Relaxed structures: bilayer SnBi2Se4

The layers stand free in vacuum.

One layer alone (2 Bi, 4 Se and 1 Sn atoms), relaxed in r2SCAN+rVV10:
7
Lattice="4.1608 0 0 -2.0804 3.6033 0 0 0 37.8" pbc="T T F"
Se 0 0 20.291
Bi 2.08 1.201 21.822
Se 0 2.402 23.775
Sn 0 0 25.535
Se 2.08 1.201 27.294
Bi 0 2.402 29.247
Se 0 0 30.778
